Relaxed point defects in SrSmInS3Se (Pnma)

Each is one defect in a periodic cell, named by the atoms that it adds and removes. Nearby atoms may have rearranged, and its site needn't be the most stable one. Unless it was free, the lattice is the bulk crystal's, which may come from another functional.

One In vacancy (In11S36Se12Sm12Sr12, charge -3), relaxed in r2SCAN+rVV10:
83
Lattice="11.4789 0 0 0 12.109 0 0 0 14.4493" pbc="T T T"
Se 1.636 7.055 0.096
Se 1.699 3.154 0.194
Se 1.701 10.96 0.192
S 5.051 3.01 1.277
S 5.035 7.062 1.276
S 5.052 11.115 1.278
Sm 7.026 1.009 1.412
Sm 6.976 5.029 1.419
Sm 6.976 9.095 1.419
In 10.84 2.983 1.577
In 10.839 11.139 1.574
In 10.824 7.062 1.658
Sr 2.979 1.008 2.211
Sr 3.027 5.041 2.285
Sr 3.03 9.08 2.287
S 8.468 3.05 2.733
S 8.437 7.062 2.712
S 8.466 11.076 2.733
S 0.073 1.006 3.124
S 0.043 5.037 3.108
S 0.045 9.085 3.108
S 5.831 1.007 4.132
S 5.813 5.048 4.126
S 5.813 9.077 4.124
S 2.713 3.02 4.5
S 2.7 7.063 4.507
S 2.714 11.106 4.498
Sr 8.797 1.008 4.9
Sr 8.783 5.042 4.901
Sr 8.783 9.082 4.899
In 5.071 3.015 5.561
In 5.061 7.062 5.567
In 5.071 11.108 5.561
Sm 1.226 1.008 5.775
Sm 1.207 5.038 5.755
Sm 1.208 9.088 5.756
S 10.752 7.064 5.944
S 10.767 3.028 5.973
S 10.767 11.098 5.974
Se 7.394 3.027 7.076
Se 7.404 7.064 7.075
Se 7.394 11.101 7.076
Se 4.068 5.04 7.341
Se 4.068 9.082 7.343
Se 4.055 1.005 7.354
S 0.72 1.008 8.488
S 0.746 5.076 8.47
S 0.744 9.05 8.471
Sm 10.279 7.062 8.681
Sm 10.301 3.046 8.754
Sm 10.3 11.08 8.754
In 6.382 1.007 8.899
In 6.397 5.038 8.87
In 6.396 9.087 8.871
Sr 2.702 7.064 9.549
Sr 2.62 2.986 9.671
Sr 2.622 11.142 9.669
S 8.747 1.008 9.914
S 8.742 5.06 9.914
S 8.743 9.064 9.913
S 5.642 3.04 10.29
S 5.654 7.062 10.297
S 5.643 11.085 10.29
S 11.4 3.075 11.303
S 11.402 11.054 11.303
S 11.405 7.063 11.356
S 3.064 5.067 11.74
S 3.063 9.059 11.738
S 3.081 1.008 11.795
Sr 8.447 7.063 12.136
Sr 8.548 3.003 12.174
Sr 8.547 11.123 12.172
In 0.664 9.153 12.747
In 0.665 4.971 12.753
Sm 4.485 2.974 12.99
Sm 4.54 7.063 13.007
Sm 4.483 11.151 12.992
S 6.488 1.008 13.146
S 6.46 5.033 13.146
S 6.46 9.094 13.146
Se 9.761 5.08 14.337
Se 9.761 9.052 14.336
Se 9.708 1.009 14.419

One In vacancy (In11S36Se12Sm12Sr12, charge -2, atomic moments summing to 0.7 μB), relaxed in r2SCAN+rVV10:
83
Lattice="11.4789 0 0 0 12.109 0 0 0 14.4493" pbc="T T T"
Se 1.641 7.038 0.086
Se 1.706 3.144 0.154
Se 1.722 10.961 0.173
S 5.052 3.016 1.297
S 5.035 7.063 1.276
S 5.056 11.107 1.301
Sm 7.019 1.007 1.419
Sm 6.979 5.039 1.428
Sm 6.982 9.087 1.43
In 10.827 2.984 1.572
In 10.834 11.132 1.577
In 10.832 7.061 1.652
Sr 2.99 1.005 2.229
Sr 3.037 5.043 2.296
Sr 3.039 9.074 2.301
S 8.465 3.047 2.727
S 8.453 7.062 2.711
S 8.468 11.078 2.731
S 0.075 1.006 3.101
S 0.058 5.027 3.086
S 0.056 9.087 3.097
S 5.832 1.007 4.141
S 5.818 5.049 4.132
S 5.819 9.075 4.133
S 2.718 3.016 4.5
S 2.699 7.061 4.516
S 2.713 11.108 4.501
Sr 8.792 1.01 4.898
Sr 8.782 5.04 4.903
Sr 8.784 9.081 4.899
In 5.073 3.019 5.565
In 5.063 7.061 5.571
In 5.069 11.106 5.565
Sm 1.224 1.009 5.769
Sm 1.207 5.032 5.754
Sm 1.207 9.089 5.753
S 10.756 7.059 5.929
S 10.763 3.025 5.967
S 10.763 11.102 5.956
Se 7.393 3.033 7.098
Se 7.41 7.067 7.094
Se 7.397 11.097 7.094
Se 4.07 5.045 7.345
Se 4.071 9.08 7.348
Se 4.058 1.007 7.364
S 0.717 1.006 8.486
S 0.728 5.088 8.465
S 0.723 9.05 8.467
Sm 10.293 3.05 8.741
Sm 10.258 7.066 8.668
Sm 10.29 11.089 8.717
In 6.392 1.007 8.897
In 6.388 5.034 8.884
In 6.394 9.096 8.884
Sr 2.701 7.066 9.54
Sr 2.604 3.019 9.626
Sr 2.621 11.108 9.619
S 8.754 1.007 9.917
S 8.737 5.052 9.93
S 8.752 9.087 9.935
S 5.609 3.016 10.312
S 5.661 7.066 10.308
S 5.623 11.105 10.313
S 11.418 3.061 11.297
S 11.401 7.077 11.347
S 11.431 11.063 11.301
S 3.063 5.064 11.729
S 3.066 9.062 11.731
S 3.047 1.003 11.786
Sr 8.448 7.064 12.136
Sr 8.55 2.999 12.173
Sr 8.538 11.134 12.174
In 0.653 4.983 12.726
In 0.68 9.141 12.761
Sm 4.487 3.017 13.033
Sm 4.537 7.058 13.007
Sm 4.493 11.106 13.037
S 6.45 1.009 13.141
S 6.462 5.03 13.153
S 6.464 9.091 13.154
Se 9.772 5.075 14.329
Se 9.78 9.061 14.324
Se 9.7 1.006 14.405

One interstitial S atom (In12S37Se12Sm12Sr12, charge -2), loosely relaxed in r2SCAN+rVV10:
85
Lattice="11.4789 0 0 0 12.109 0 0 0 14.4493" pbc="T T T"
Se 1.698 3.095 0.144
Se 1.707 6.985 0.142
Se 1.573 11.097 0.191
S 4.976 3.064 1.352
Sm 6.931 5.047 1.424
S 4.978 7.032 1.35
Sm 6.874 0.972 1.47
Sm 6.879 9.123 1.469
S 4.797 11.099 1.459
In 10.804 3.013 1.639
In 10.807 7.073 1.64
In 10.731 11.099 1.633
Sr 2.951 1.028 2.305
Sr 3.026 5.046 2.341
Sr 2.95 9.062 2.306
S 8.434 3.023 2.68
S 8.435 7.067 2.682
S 8.477 11.102 2.872
S 0.047 1.016 3.131
S 0.055 5.044 3.087
S 0.049 9.072 3.133
S 5.821 5.049 4.143
S 5.809 1.014 4.185
S 5.812 9.08 4.183
S 2.703 3.022 4.537
S 2.701 7.07 4.536
S 2.7 11.103 4.551
Sr 8.785 1.028 4.91
Sr 8.79 5.043 4.855
Sr 8.787 9.064 4.908
In 5.07 3.042 5.571
In 5.069 7.056 5.572
In 5.071 11.101 5.579
Sm 1.224 1.008 5.782
Sm 1.233 5.045 5.781
Sm 1.225 9.086 5.78
S 10.772 7.05 5.949
S 10.777 11.101 5.949
S 10.771 3.041 5.95
Se 7.415 3.053 7.067
Se 7.416 7.043 7.065
Se 7.421 11.103 7.097
Se 4.042 5.046 7.319
Se 4.077 0.994 7.379
Se 4.076 9.096 7.382
S 0.744 1.005 8.502
S 0.76 5.047 8.502
S 0.744 9.085 8.501
Sm 10.298 11.1 8.637
Sm 10.306 3.043 8.667
Sm 10.303 7.049 8.667
In 6.405 5.047 8.843
In 6.418 1.037 8.866
In 6.418 9.052 8.864
Sr 2.718 2.995 9.568
Sr 2.717 7.098 9.571
Sr 2.736 11.101 9.639
S 8.8 1.053 9.859
S 8.791 5.044 9.892
S 8.8 9.038 9.859
S 5.652 3.063 10.259
S 5.653 7.029 10.26
S 5.75 11.098 10.315
S 11.441 3.021 11.334
S 11.444 7.076 11.333
S 11.474 11.101 11.302
S 3 5.043 11.668
S 3.087 0.963 11.825
S 3.089 9.131 11.825
Sr 8.564 11.099 11.904
Sr 8.45 3.072 12.125
Sr 8.455 7.019 12.123
In 0.731 0.998 12.814
In 0.663 5.048 12.777
In 0.73 9.097 12.814
S 6.39 1.362 13.081
Sm 4.43 3.091 13.079
Sm 4.431 6.999 13.073
S 6.396 8.727 13.084
Sm 4.941 11.1 13.105
S 6.429 5.046 13.163
Se 9.948 1.126 14.288
Se 9.808 5.047 14.292
Se 9.949 8.959 14.29
S 7.477 11.102 14.344

One interstitial S atom (In12S37Se12Sm12Sr12, charge -1, atomic moments summing to 0.7 μB), relaxed in r2SCAN+rVV10:
85
Lattice="11.4789 0 0 0 12.109 0 0 0 14.4493" pbc="T T T"
Se 1.658 3.046 0.138
Se 1.732 6.967 0.136
Se 1.586 11.105 0.166
S 4.982 3.038 1.341
Sm 6.88 0.925 1.432
Sm 6.933 5.03 1.435
S 4.979 7.034 1.35
S 4.811 11.09 1.43
In 10.773 2.994 1.636
Sm 6.865 9.072 1.58
In 10.748 11.073 1.638
In 10.819 7.056 1.655
Sr 2.959 1.024 2.319
Sr 3.022 5.031 2.347
Sr 2.942 9.061 2.312
S 8.413 2.994 2.675
S 8.442 7.046 2.7
S 8.459 11.086 2.833
S 0.035 1.001 3.109
S 0.049 5.029 3.083
S 0.05 9.067 3.133
S 5.812 5.051 4.143
S 5.806 1.007 4.156
S 5.801 9.08 4.21
S 2.707 3.025 4.548
S 2.703 7.065 4.537
S 2.699 11.101 4.549
Sr 8.771 1.019 4.909
Sr 8.78 5.033 4.871
Sr 8.784 9.061 4.929
In 5.082 3.038 5.567
In 5.059 7.048 5.595
In 5.064 11.119 5.59
Sm 1.215 1.01 5.774
Sm 1.227 5.047 5.785
Sm 1.228 9.082 5.785
S 10.767 3.04 5.934
S 10.766 7.05 5.947
S 10.775 11.098 5.928
Se 7.41 3.059 7.069
Se 7.403 7.048 7.093
Se 7.42 11.111 7.094
Se 4.066 5.064 7.349
Se 4.086 1.012 7.378
Se 4.081 9.105 7.396
S 0.75 1.019 8.494
S 0.768 5.056 8.507
S 0.749 9.093 8.503
Sm 10.314 3.064 8.65
Sm 10.311 11.113 8.609
Sm 10.312 7.059 8.663
In 6.417 1.059 8.859
In 6.412 5.071 8.88
In 6.426 9.081 8.863
Sr 2.724 3.017 9.568
Sr 2.732 7.106 9.571
Sr 2.743 11.114 9.612
S 8.81 1.083 9.824
S 8.802 5.058 9.902
S 8.813 9.057 9.856
S 5.662 3.074 10.286
S 5.684 7.083 10.328
S 5.757 11.125 10.329
S 11.432 3.013 11.346
S 11.456 7.078 11.337
S 0.025 11.105 11.29
S 3.012 5.066 11.698
S 3.08 0.991 11.805
S 3.101 9.141 11.82
Sr 8.614 11.165 11.832
Sr 8.441 3.079 12.113
Sr 8.486 7.035 12.123
In 0.712 0.994 12.814
In 0.661 5.042 12.78
In 0.736 9.093 12.812
S 6.399 1.335 13.104
Sm 4.437 3.096 13.073
Sm 4.436 7.024 13.079
S 6.453 8.854 13.142
Sm 4.816 11.152 13.065
S 6.428 5.08 13.172
S 7.426 10.91 14.213
Se 9.84 1.031 14.285
Se 9.809 5.018 14.305
Se 9.97 8.928 14.303

One interstitial Se atom (In12S36Se13Sm12Sr12, charge -2), relaxed in r2SCAN+rVV10:
85
Lattice="11.4789 0 0 0 12.109 0 0 0 14.4493" pbc="T T T"
Se 1.722 7.042 0.133
Se 1.75 3.113 0.169
Se 1.681 11.017 0.223
S 5.122 2.984 1.29
S 5.114 7.082 1.286
S 5.1 11.099 1.306
Sm 7.108 0.952 1.426
Sm 7.029 5.028 1.425
Sm 7.089 9.134 1.423
In 10.856 3.132 1.739
In 10.81 6.978 1.671
In 10.93 11.07 2.076
Sr 3.118 1.012 2.292
Sr 3.135 5.043 2.321
Sr 3.127 9.055 2.321
S 8.468 3.037 2.822
S 8.452 7.044 2.788
S 8.451 11.076 3.046
S 0.136 1.082 3.13
S 0.151 5.077 3.142
S 0.14 8.972 3.152
S 5.824 1.011 4.123
S 5.821 5.025 4.106
S 5.82 9.068 4.112
S 2.714 3.019 4.501
S 2.723 7.05 4.516
S 2.712 11.099 4.494
Sr 8.778 5.045 4.945
Sr 8.767 1.037 5.016
Sr 8.757 9.028 5.015
In 5.075 3.021 5.536
In 5.08 7.046 5.541
In 5.092 11.094 5.521
Sm 1.256 1.002 5.81
Sm 1.265 5.038 5.814
Sm 1.261 9.068 5.806
S 10.808 11.088 5.946
S 10.802 3.035 5.956
S 10.79 7.046 5.968
Se 7.382 3.045 7.08
Se 7.383 7.028 7.066
Se 7.394 11.112 7.086
Se 4.022 0.999 7.332
Se 4.032 5.023 7.346
Se 4.013 9.089 7.339
S 0.72 1.006 8.522
S 0.739 5.06 8.518
S 0.721 9.074 8.509
Sm 10.291 3.038 8.67
Sm 10.294 7.054 8.67
Sm 10.273 11.098 8.666
In 6.342 1.014 8.838
In 6.335 9.081 8.836
In 6.355 5.043 8.861
Sr 2.662 3.017 9.591
Sr 2.689 7.07 9.558
Sr 2.639 11.099 9.594
S 8.73 1.043 9.83
S 8.741 5.051 9.846
S 8.719 9.043 9.809
S 5.605 3.022 10.299
S 5.624 7.058 10.306
S 5.553 11.112 10.282
S 11.376 3.078 11.302
S 11.272 11.036 11.329
S 11.375 7.052 11.351
S 3.031 5.053 11.733
S 3.011 0.998 11.771
S 2.989 9.084 11.753
Sr 8.167 11.084 11.781
Sr 8.286 3.077 11.976
Sr 8.339 7.034 12.036
In 0.609 0.996 12.813
In 0.672 5.039 12.787
In 0.624 9.081 12.821
Sm 4.483 3.009 13.043
Sm 4.49 7.077 13.039
S 6.423 1.005 13.135
S 6.42 9.089 13.133
Sm 4.467 11.102 13.055
S 6.405 5.052 13.155
Se 9.625 1.689 14.293
Se 9.756 5.031 14.296
Se 9.71 8.606 14.3
Se 9.39 11.302 14.41

One interstitial Sr atom (In12S36Se12Sm12Sr13, charge +2), loosely relaxed in r2SCAN+rVV10:
85
Lattice="11.4789 0 0 0 12.109 0 0 0 14.4493" pbc="T T T"
Se 1.715 3.017 0.184
Se 1.932 6.677 0.31
Se 1.847 11.42 0.283
S 5.074 3.025 1.319
S 5.093 7.041 1.345
S 5.06 11.123 1.334
Sm 6.983 1.01 1.471
Sm 6.991 5.044 1.474
Sm 6.936 9.099 1.469
In 10.8 2.997 1.699
In 10.653 11.213 1.741
In 10.729 6.868 1.889
Sr 3.129 1.05 2.449
Sr 3.208 9.068 2.409
Sr 3.169 4.978 2.48
S 8.457 3.03 2.751
S 8.42 7.067 2.831
S 0.2 9.05 2.837
S 8.398 11.116 2.859
S 0.085 1.018 3.155
S 0.123 4.935 3.195
S 5.834 1.008 4.169
S 5.843 5.044 4.176
S 5.806 9.079 4.182
S 2.723 3.013 4.641
S 2.714 7.046 4.574
S 2.711 11.097 4.567
Sr 8.777 1.038 4.96
Sr 8.777 5.014 4.962
Sr 8.686 9.08 5.003
In 5.126 3.022 5.583
In 5.087 7.05 5.599
Sm 1.175 9.071 5.623
In 5.086 11.11 5.59
Sm 1.2 1.004 5.824
Sm 1.223 5.03 5.854
S 10.759 7.074 5.913
S 10.754 11.065 5.909
S 10.768 3.023 6.025
Se 7.41 3.036 7.139
Se 7.421 11.116 7.149
Se 7.423 7.052 7.153
Se 4.11 1.023 7.352
Se 4.106 5.024 7.358
Se 4.119 9.076 7.371
S 0.718 9.083 8.422
S 0.714 0.966 8.542
S 0.712 5.095 8.563
Sm 10.149 6.972 8.61
Sm 10.145 11.202 8.602
Sm 10.29 3.032 8.734
In 6.404 1.043 8.917
In 6.412 5.012 8.927
In 6.433 9.081 8.902
Sr 2.925 6.975 9.408
Sr 2.924 11.194 9.393
Sr 2.695 3.026 9.536
S 8.858 9.086 9.933
S 8.748 1.047 9.958
S 8.757 5.025 9.974
S 5.639 3.027 10.361
S 5.722 7.063 10.366
S 5.709 11.099 10.358
In 0.552 9.108 10.822
S 11.391 3.036 11.435
S 11.192 11.246 11.428
S 11.212 6.962 11.458
S 3.026 1.009 11.688
S 3.033 5.04 11.686
S 2.916 9.079 11.671
Sr 8.28 11.097 12.136
Sr 8.41 3.031 12.172
Sr 8.312 7.107 12.173
In 0.774 1.097 12.904
In 0.788 4.958 12.908
Sm 4.498 3.027 13.048
Sm 4.47 7.007 13.079
Sm 4.449 11.142 13.07
S 6.414 1.015 13.203
S 6.439 5.036 13.206
S 6.266 9.079 13.162
Sr 0.654 9.01 13.817
Se 9.82 1.06 14.362
Se 9.864 5.141 14.394
Se 9.378 9.26 14.422

One interstitial Sr atom (In12S36Se12Sm12Sr13, charge +1, atomic moments summing to 0.6 μB), relaxed in r2SCAN+rVV10:
85
Lattice="11.4789 0 0 0 12.109 0 0 0 14.4493" pbc="T T T"
Se 1.712 3.019 0.205
Se 1.927 6.709 0.322
Se 1.864 11.416 0.3
S 5.078 3.026 1.319
S 5.098 7.043 1.342
S 5.07 11.123 1.331
Sm 6.994 1.01 1.467
Sm 7 5.048 1.472
Sm 6.943 9.096 1.462
In 10.787 3.001 1.702
In 10.676 11.215 1.732
In 10.739 6.87 1.861
Sr 3.137 1.051 2.446
Sr 3.21 9.07 2.399
Sr 3.168 4.981 2.47
S 8.452 3.032 2.774
S 8.427 7.069 2.833
S 0.196 9.05 2.849
S 8.411 11.108 2.848
S 0.092 1.029 3.159
S 0.128 4.943 3.195
S 5.839 1.004 4.174
S 5.846 5.043 4.181
S 5.813 9.08 4.185
S 2.727 3.015 4.637
S 2.725 7.046 4.569
S 2.721 11.102 4.562
Sr 8.782 1.034 4.956
Sr 8.784 5.016 4.961
Sr 8.698 9.08 4.999
In 5.123 3.02 5.587
In 5.095 7.051 5.606
Sm 1.171 9.074 5.592
In 5.093 11.108 5.601
Sm 1.206 1 5.82
Sm 1.228 5.034 5.851
S 10.764 7.068 5.916
S 10.757 11.074 5.912
S 10.771 3.025 6.025
Se 7.404 3.035 7.137
Se 7.442 7.032 7.142
Se 7.436 11.132 7.141
Se 4.1 1.021 7.36
Se 4.093 5.02 7.366
Se 4.126 9.077 7.375
S 0.759 9.088 8.37
S 0.716 0.975 8.535
S 0.714 5.088 8.559
Sm 10.164 6.979 8.618
Sm 10.159 11.197 8.612
Sm 10.289 3.032 8.74
In 6.4 1.041 8.917
In 6.408 5.013 8.926
In 6.424 9.081 8.914
Sr 2.901 6.983 9.431
Sr 2.897 11.19 9.422
Sr 2.687 3.027 9.556
S 8.851 9.087 9.931
S 8.744 1.046 9.955
S 8.755 5.024 9.967
S 5.636 3.027 10.355
S 5.704 7.047 10.369
S 5.694 11.114 10.362
In 0.446 9.099 10.781
S 11.383 3.032 11.429
S 11.224 11.283 11.443
S 11.232 6.912 11.47
S 3.034 1.017 11.701
S 3.039 5.04 11.7
S 2.875 9.082 11.662
Sr 8.298 11.103 12.141
Sr 8.416 3.033 12.175
Sr 8.321 7.097 12.168
In 0.766 1.106 12.916
In 0.778 4.946 12.918
Sm 4.501 3.028 13.045
Sm 4.46 7.02 13.07
S 6.275 9.082 13.149
Sm 4.441 11.134 13.062
S 6.415 1.017 13.2
S 6.438 5.037 13.206
Sr 0.668 9.034 13.765
Se 9.769 1.053 14.393
Se 9.813 5.104 14.424
Se 9.385 9.212 14.41

One interstitial Sm atom (In12S36Se12Sm13Sr12, charge +3), loosely relaxed in r2SCAN+rVV10:
85
Lattice="11.4789 0 0 0 12.109 0 0 0 14.4493" pbc="T T T"
Se 1.732 3.013 0.184
Se 1.906 6.739 0.306
Se 1.847 11.376 0.275
S 5.072 3.024 1.321
S 5.092 7.039 1.332
S 5.071 11.122 1.326
Sm 6.98 1.015 1.474
Sm 6.985 5.034 1.477
Sm 6.951 9.088 1.456
In 10.795 3.01 1.702
In 10.668 11.269 1.784
In 10.692 6.852 1.872
Sr 3.257 9.072 2.432
Sr 3.136 1.049 2.452
Sr 3.162 4.983 2.476
S 0.245 9.06 2.674
S 8.46 3.027 2.756
S 8.41 7.071 2.831
S 8.41 11.095 2.832
S 0.113 1.051 3.164
S 0.132 4.949 3.186
S 5.838 1.003 4.167
S 5.842 5.048 4.174
S 5.814 9.078 4.179
S 2.724 3.017 4.64
S 2.703 7.05 4.559
S 2.702 11.101 4.553
Sr 8.778 1.033 4.961
Sr 8.776 5.015 4.966
Sr 8.67 9.08 5.021
In 5.123 3.023 5.58
In 5.074 7.049 5.591
In 5.075 11.112 5.584
Sm 1.21 9.077 5.651
Sm 1.213 1.004 5.839
Sm 1.226 5.037 5.858
S 10.767 7.098 5.895
S 10.764 11.052 5.893
S 10.776 3.025 6.022
Se 7.403 3.036 7.138
Se 7.412 7.06 7.159
Se 7.412 11.11 7.154
Se 4.103 1.02 7.353
Se 4.1 5.031 7.359
Se 4.098 9.081 7.358
S 0.728 9.08 8.441
S 0.703 0.958 8.558
S 0.701 5.109 8.577
Sm 10.142 6.975 8.587
Sm 10.139 11.203 8.584
Sm 10.278 3.032 8.722
In 6.399 1.045 8.917
In 6.406 5.017 8.925
In 6.436 9.083 8.89
Sr 2.913 6.982 9.415
Sr 2.911 11.19 9.406
Sr 2.694 3.028 9.536
S 8.892 9.085 9.939
S 8.746 1.04 9.953
S 8.759 5.031 9.965
S 5.637 3.03 10.36
S 5.705 7.083 10.362
S 5.699 11.083 10.356
In 0.472 9.105 10.827
S 11.381 3.033 11.411
S 11.19 11.241 11.499
S 11.209 6.979 11.579
S 3.026 1.005 11.698
S 3.028 5.048 11.699
S 2.826 9.08 11.788
Sr 8.29 7.089 12.145
Sr 8.276 11.097 12.123
Sr 8.407 3.03 12.159
In 0.774 1.126 12.879
In 0.786 4.919 12.889
Sm 4.507 3.027 13.046
Sm 4.484 7.015 13.069
Sm 4.469 11.142 13.065
S 6.427 1.018 13.205
S 6.441 5.034 13.207
S 6.286 9.084 13.161
Sm 0.666 9.028 13.899
Se 9.855 1.023 14.366
Se 9.885 5.096 14.384
Se 9.434 9.16 14.357

One interstitial Sm atom (In12S36Se12Sm13Sr12, charge +2, atomic moments summing to 0.6 μB), loosely relaxed in r2SCAN+rVV10:
85
Lattice="11.4789 0 0 0 12.109 0 0 0 14.4493" pbc="T T T"
Se 1.732 3.025 0.226
Se 1.82 6.842 0.331
Se 1.821 11.317 0.331
S 5.068 3.026 1.325
S 5.067 7.05 1.316
S 5.068 11.113 1.318
Sm 6.985 1.013 1.469
Sm 6.981 5.04 1.47
Sm 6.953 9.081 1.457
In 10.772 3.026 1.74
In 10.726 6.946 1.781
In 10.726 11.221 1.785
Sr 3.187 9.08 2.405
Sr 3.142 1.045 2.454
Sr 3.14 5.007 2.453
S 8.434 3.028 2.778
S 8.417 7.062 2.803
S 8.417 11.098 2.803
S 0.151 9.083 2.947
S 0.113 1.055 3.168
S 0.112 5.001 3.166
S 5.828 1 4.178
S 5.828 5.053 4.179
S 5.81 9.08 4.177
S 2.729 3.028 4.633
S 2.711 7.058 4.567
S 2.711 11.105 4.568
Sr 8.766 1.034 4.949
Sr 8.768 5.018 4.949
Sr 8.702 9.079 4.971
In 5.117 3.026 5.601
In 5.076 7.057 5.599
Sm 1.157 9.081 5.602
In 5.077 11.106 5.598
Sm 1.217 1.01 5.834
Sm 1.217 5.043 5.834
S 10.745 7.065 5.893
S 10.745 11.097 5.892
S 10.769 3.026 6.014
Se 7.404 3.03 7.137
Se 7.429 7.056 7.154
Se 7.428 11.107 7.152
Se 4.096 1.011 7.38
Se 4.094 5.042 7.38
Se 4.121 9.08 7.382
S 0.76 9.084 8.372
Sm 10.14 6.936 8.549
Sm 10.138 11.225 8.547
S 0.707 0.965 8.554
S 0.708 5.087 8.554
Sm 10.285 3.027 8.725
In 6.398 1.041 8.919
In 6.398 5.014 8.919
In 6.397 9.082 8.887
Sr 2.855 6.997 9.477
Sr 2.857 11.168 9.476
Sr 2.695 3.027 9.577
S 8.919 9.082 9.936
S 8.752 1.034 9.951
S 8.752 5.018 9.952
S 5.644 3.027 10.362
S 5.715 7.074 10.364
S 5.714 11.09 10.365
In 0.119 9.082 10.691
S 11.402 3.024 11.408
S 11.295 6.857 11.54
S 11.296 11.305 11.548
S 3.051 1.01 11.747
S 3.051 5.046 11.748
S 2.872 9.083 11.721
Sr 8.438 3.027 12.178
Sr 8.355 7.052 12.157
Sr 8.356 11.113 12.159
In 0.776 1.161 12.935
In 0.775 4.89 12.932
Sm 4.495 7.05 13.047
Sm 4.493 11.115 13.049
Sm 4.535 3.027 13.051
S 6.451 1.011 13.2
S 6.453 5.045 13.201
S 6.37 9.084 13.158
Sm 0.748 9.084 13.565
Se 9.816 1.011 14.414
Se 9.822 5.033 14.415
Se 9.549 9.071 14.417

One interstitial In atom (In13S36Se12Sm12Sr12, charge +3), relaxed in r2SCAN+rVV10:
85
Lattice="11.4789 0 0 0 12.109 0 0 0 14.4493" pbc="T T T"
Se 1.635 2.992 0.125
Se 1.636 7.094 0.127
Se 1.423 11.095 0.535
In 10.283 11.105 0.684
S 4.977 11.1 1.235
S 5.052 3.043 1.273
S 5.053 7.048 1.273
Sm 6.94 1.026 1.427
Sm 7.003 5.046 1.419
Sm 6.942 9.066 1.426
In 10.793 3.178 1.582
In 10.793 6.918 1.582
Sr 3.09 5.045 2.348
Sr 3.134 1.091 2.356
Sr 3.136 8.998 2.36
S 8.635 11.101 2.587
S 8.483 3.017 2.679
S 8.483 7.076 2.681
S 0.132 5.046 3.11
In 0.4 11.097 3.229
S 0.11 1.336 3.301
S 0.108 8.751 3.307
S 5.86 0.972 4.102
S 5.896 5.047 4.102
S 5.859 9.121 4.103
S 2.672 11.1 4.494
S 2.803 3.053 4.565
S 2.801 7.037 4.567
Sr 8.828 1.048 4.919
Sr 8.84 5.045 4.902
Sr 8.828 9.042 4.921
In 5.159 3.049 5.55
In 5.157 7.044 5.552
In 5.23 11.102 5.609
Sm 1.286 5.044 5.843
Sm 1.35 1.101 5.931
Sm 1.349 8.989 5.933
S 10.89 11.099 5.886
S 10.83 3.05 5.998
S 10.83 7.039 6
Se 7.428 3.012 7.07
Se 7.427 7.081 7.071
Se 7.532 11.101 7.079
Se 4.129 0.96 7.307
Se 4.129 9.13 7.308
Se 4.129 5.045 7.364
S 0.793 5.046 8.542
S 0.771 0.995 8.598
S 0.77 9.097 8.599
Sm 10.323 3.042 8.667
Sm 10.323 7.05 8.669
Sm 10.332 11.101 8.655
In 6.476 1.025 8.842
In 6.475 9.063 8.844
In 6.404 5.047 8.859
Sr 2.784 11.101 9.537
Sr 2.762 3.036 9.556
Sr 2.762 7.057 9.557
S 8.78 5.046 9.839
S 8.836 1.004 9.883
S 8.836 9.087 9.883
S 5.689 3.008 10.303
S 5.689 7.083 10.305
S 5.724 11.1 10.266
S 11.407 3.094 11.328
S 11.408 7.004 11.33
S 11.377 11.101 11.516
S 3.057 0.977 11.79
S 3.078 5.045 11.76
S 3.056 9.115 11.791
Sr 8.364 3.065 11.985
Sr 8.366 7.028 11.988
Sr 8.357 11.101 11.979
In 0.698 1.133 12.681
In 0.7 8.962 12.689
In 0.732 5.048 12.783
Sm 4.556 3.027 13.006
Sm 4.556 7.064 13.007
Sm 4.636 11.1 12.952
S 6.483 1.018 13.148
S 6.464 5.045 13.149
S 6.482 9.073 13.147
Se 9.737 1.267 14.152
Se 9.806 5.051 14.243
Se 9.733 8.835 14.154

One interstitial In atom (In13S36Se12Sm12Sr12, charge +1), loosely relaxed in r2SCAN+rVV10:
85
Lattice="11.4789 0 0 0 12.109 0 0 0 14.4493" pbc="T T T"
In 0.667 9.076 0.025
Se 1.671 3.024 0.147
Se 1.896 6.729 0.224
Se 1.893 11.43 0.228
S 5.055 3.027 1.303
S 5.075 7.047 1.318
S 5.077 11.115 1.321
Sm 6.973 1.013 1.457
Sm 6.971 5.04 1.455
Sm 6.938 9.078 1.452
In 10.802 3.029 1.653
In 10.606 6.862 1.796
In 10.639 11.313 1.824
Sr 3.137 1.046 2.441
Sr 3.135 5.009 2.439
Sr 3.257 9.082 2.468
S 8.459 3.028 2.733
S 0.217 9.086 2.717
S 8.385 11.096 2.847
S 8.373 7.061 2.859
S 0.103 4.991 3.141
S 0.107 1.084 3.157
S 5.813 1.013 4.164
S 5.811 5.041 4.163
S 5.805 9.081 4.185
S 2.712 3.031 4.604
S 2.702 7.07 4.572
S 2.702 11.095 4.572
Sr 8.753 1.032 4.966
Sr 8.752 5.02 4.968
Sr 8.678 9.082 5.027
In 5.093 3.028 5.603
In 5.073 7.051 5.613
In 5.073 11.112 5.611
Sm 1.208 1.015 5.81
Sm 1.201 5.044 5.804
S 10.781 7.122 5.878
Sm 1.264 9.082 5.868
S 10.784 11.047 5.878
S 10.745 3.028 5.96
Se 7.398 3.029 7.114
Se 7.412 7.061 7.128
Se 7.411 11.109 7.128
Se 4.093 1.007 7.368
Se 4.091 5.048 7.369
Se 4.076 9.083 7.381
S 0.709 1.017 8.484
S 0.708 5.036 8.481
Sm 10.216 7.03 8.606
S 0.702 9.083 8.571
Sm 10.214 11.132 8.607
Sm 10.259 3.027 8.673
In 6.401 1.028 8.913
In 6.398 5.03 8.91
In 6.411 9.083 8.936
Sr 2.704 3.029 9.519
Sr 2.758 7.023 9.489
Sr 2.76 11.143 9.49
S 8.755 1.021 9.919
S 8.753 5.031 9.913
S 8.802 9.08 9.922
S 5.653 3.028 10.345
S 5.684 7.048 10.334
S 5.685 11.118 10.334
S 11.319 6.851 11.224
S 11.315 11.315 11.226
S 11.363 3.024 11.397
S 3.141 9.083 11.609
S 3.046 1.03 11.692
S 3.045 5.025 11.691
In 0.628 9.083 11.845
Sr 8.394 3.027 12.105
Sr 8.377 7.065 12.109
Sr 8.382 11.088 12.119
In 0.738 1.064 12.816
In 0.736 4.987 12.815
Sm 4.506 3.028 13.026
Sm 4.498 7.043 13.029
Sm 4.496 11.123 13.031
S 6.45 1.019 13.188
S 6.447 5.038 13.185
S 6.372 9.087 13.16
Se 9.816 0.966 14.371
Se 9.811 5.049 14.36
Se 9.418 9.028 14.393
